Relaxed structures: Zn0.375Cd0.625Se/Zn0.375Cd0.625Te on GaSb(001)

Each layer is strained to the substrate's lattice, and an alloy is one quasirandom cell.

Bulk Zn0.375Cd0.625Te, strained in its (001) plane (Zn0.375Cd0.625Te), relaxed in r2SCAN+rVV10:
{"group": "Pm", "cell": {"a": 8.639, "b": 8.639, "c": 13.358, "beta": 90.0}, "sites": [["Cd", "1a", 0.0033, 0, 0.0673], ["Cd", "1a", 0.4923, 0, 0.5575], ["Cd", "1a", 0.4972, 0, 0.0676], ["Cd", "1b", 0.4981, 0.5, 0.0676], ["Cd", "2c", 0.2457, 0.2556, 0.8076], ["Cd", "2c", 0.7545, 0.2551, 0.3165], ["Cd", "2c", 0.7561, 0.2554, 0.808], ["Te", "1a", 0.2364, 0, 0.4277], ["Te", "1a", 0.2506, 0, 0.9336], ["Te", "1a", 0.7501, 0, 0.9368], ["Te", "1a", 0.7616, 0, 0.4429], ["Te", "1b", 0.2384, 0.5, 0.9438], ["Te", "1b", 0.249, 0.5, 0.4374], ["Te", "1b", 0.7494, 0.5, 0.4518], ["Te", "1b", 0.7632, 0.5, 0.947], ["Te", "2c", 0.0024, 0.2498, 0.6704], ["Te", "2c", 0.0108, 0.2624, 0.1899], ["Te", "2c", 0.488, 0.25, 0.2], ["Te", "2c", 0.4995, 0.2625, 0.6797], ["Zn", "1a", 0.0058, 0, 0.5573], ["Zn", "1b", 0.0039, 0.5, 0.0674], ["Zn", "1b", 0.0049, 0.5, 0.5579], ["Zn", "1b", 0.4941, 0.5, 0.558], ["Zn", "2c", 0.2439, 0.2551, 0.3172]]}

A superlattice of the two layers (30 Cd, 24 Se, 24 Te and 18 Zn atoms), relaxed in r2SCAN:
96
Lattice="8.6394 0 0 0 8.6394 0 0 0 37.1078" pbc="T T T"
Zn 0 0.137 0.802
Cd 4.32 0.129 0.848
Cd 0 4.194 0.83
Cd 4.32 4.154 0.802
Se 2.027 0.168 2.223
Se 6.612 0.168 2.223
Se 2.167 4.162 2.357
Se 6.472 4.162 2.357
Cd 2.111 6.522 3.604
Cd 6.529 6.522 3.604
Zn 2.107 2.118 3.728
Zn 6.533 2.118 3.728
Se 4.32 2.034 4.937
Se 4.32 6.594 5.049
Se 0 2.158 5.084
Se 0 6.476 5.186
Zn 0 0.021 6.392
Zn 4.32 0.026 6.359
Zn 0 4.294 6.413
Cd 4.32 4.282 6.377
Se 2.166 0.005 7.642
Se 6.474 0.005 7.642
Se 2.045 4.326 7.773
Se 6.595 4.326 7.773
Cd 2.12 2.119 9.225
Cd 6.519 2.119 9.225
Cd 2.122 6.534 9.252
Cd 6.517 6.534 9.252
Se 4.32 2.178 10.682
Se 4.32 6.464 10.745
Se 0 2.036 10.798
Se 0 6.609 10.859
Zn 0 0.033 12.226
Cd 4.32 0.03 12.212
Cd 0 4.296 12.197
Cd 4.32 4.289 12.273
Se 2.048 0.091 13.614
Se 6.591 0.091 13.614
Se 2.13 4.22 13.766
Se 6.509 4.22 13.766
Zn 2.107 2.104 15.037
Zn 6.532 2.104 15.037
Cd 2.108 6.525 15.106
Cd 6.532 6.525 15.106
Se 4.32 2.104 16.239
Se 0 2.047 16.403
Se 4.32 6.483 16.547
Se 0 6.592 16.698
Zn 0 0.095 17.93
Cd 4.32 4.188 17.879
Cd 4.319 0.086 17.958
Cd 0 4.225 17.951
Te 2.048 0.129 19.574
Te 6.592 0.129 19.574
Te 2.18 4.19 19.684
Te 6.459 4.19 19.684
Cd 2.12 6.515 21.205
Cd 6.519 6.515 21.205
Zn 2.115 2.119 21.289
Zn 6.524 2.119 21.289
Te 4.32 2.047 22.75
Te 0 2.161 22.875
Te 4.32 6.571 22.91
Te 0 6.474 23.018
Zn 4.32 0.033 24.445
Zn 0 0.031 24.451
Zn 0 4.287 24.464
Cd 4.32 4.261 24.468
Te 2.161 0.024 25.959
Te 6.479 0.024 25.959
Te 2.049 4.315 26.093
Te 6.59 4.315 26.093
Cd 2.111 2.119 27.805
Cd 6.529 2.119 27.805
Cd 2.113 6.539 27.79
Cd 6.527 6.539 27.79
Te 4.32 2.176 29.493
Te 4.32 6.464 29.506
Te 0 2.054 29.63
Te 0 6.613 29.642
Cd 4.32 0.009 31.239
Cd 0 4.328 31.239
Zn 0 0.026 31.287
Cd 4.32 4.309 31.293
Te 2.071 0.057 32.903
Te 6.568 0.057 32.903
Te 2.138 4.255 33.036
Te 6.502 4.255 33.036
Zn 2.115 2.111 34.541
Zn 6.524 2.111 34.541
Cd 2.118 6.521 34.667
Cd 6.521 6.521 34.667
Te 4.32 2.116 35.986
Te 0 2.071 36.118
Te 4.32 6.479 36.374
Te 0 6.577 36.487
